Relaxed crystal structures

Re2NiAl2 (I4/mmm), relaxed in r2SCAN:
{"group": "I4/mmm", "cell": {"a": 2.961, "c": 15.108}, "sites": [["Ni", "2a", 0, 0, 0], ["Al", "4e", 0, 0, 0.409], ["Re", "4e", 0, 0, 0.1975]]}

NiOsAl2 (I4/mmm), relaxed in r2SCAN:
{"group": "I4/mmm", "cell": {"a": 4.083, "c": 12.199}, "sites": [["Al", "4c", 0, 0.5, 0], ["Al", "4d", 0, 0.5, 0.25], ["Ni", "4e", 0, 0, 0.1299], ["Os", "4e", 0, 0, 0.3758]]}

ReNiAl2 (I4/mmm), relaxed in r2SCAN:
{"group": "I4/mmm", "cell": {"a": 4.129, "c": 12.226}, "sites": [["Al", "4c", 0, 0.5, 0], ["Al", "4d", 0, 0.5, 0.25], ["Ni", "4e", 0, 0, 0.1316], ["Re", "4e", 0, 0, 0.3756]]}

Ti3Re4Ni2 (I4/mmm), relaxed in r2SCAN:
{"group": "I4/mmm", "cell": {"a": 3.073, "c": 26.725}, "sites": [["Ti", "2a", 0, 0, 0], ["Re", "4e", 0, 0, 0.4405], ["Re", "4e", 0, 0, 0.1164], ["Ti", "4e", 0, 0, 0.3203], ["Ni", "4e", 0, 0, 0.2239]]}

Ta2W3Re2Ni2 (I4/mmm), relaxed in r2SCAN:
{"group": "I4/mmm", "cell": {"a": 3.157, "c": 26.818}, "sites": [["W", "2a", 0, 0, 0], ["W", "4e", 0, 0, 0.4412], ["Re", "4e", 0, 0, 0.1173], ["Ta", "4e", 0, 0, 0.3219], ["Ni", "4e", 0, 0, 0.2256]]}

Ta2W2Re3Ni2 (I4/mmm), relaxed in r2SCAN:
{"group": "I4/mmm", "cell": {"a": 3.141, "c": 26.816}, "sites": [["Re", "2a", 0, 0, 0], ["W", "4e", 0, 0, 0.4411], ["Re", "4e", 0, 0, 0.1164], ["Ta", "4e", 0, 0, 0.3221], ["Ni", "4e", 0, 0, 0.2256]]}

Ta2W5Ni2 (I4/mmm), relaxed in r2SCAN:
{"group": "I4/mmm", "cell": {"a": 3.171, "c": 27.123}, "sites": [["W", "2a", 0, 0, 0], ["W", "4e", 0, 0, 0.4414], ["W", "4e", 0, 0, 0.1163], ["Ta", "4e", 0, 0, 0.3216], ["Ni", "4e", 0, 0, 0.2252]]}
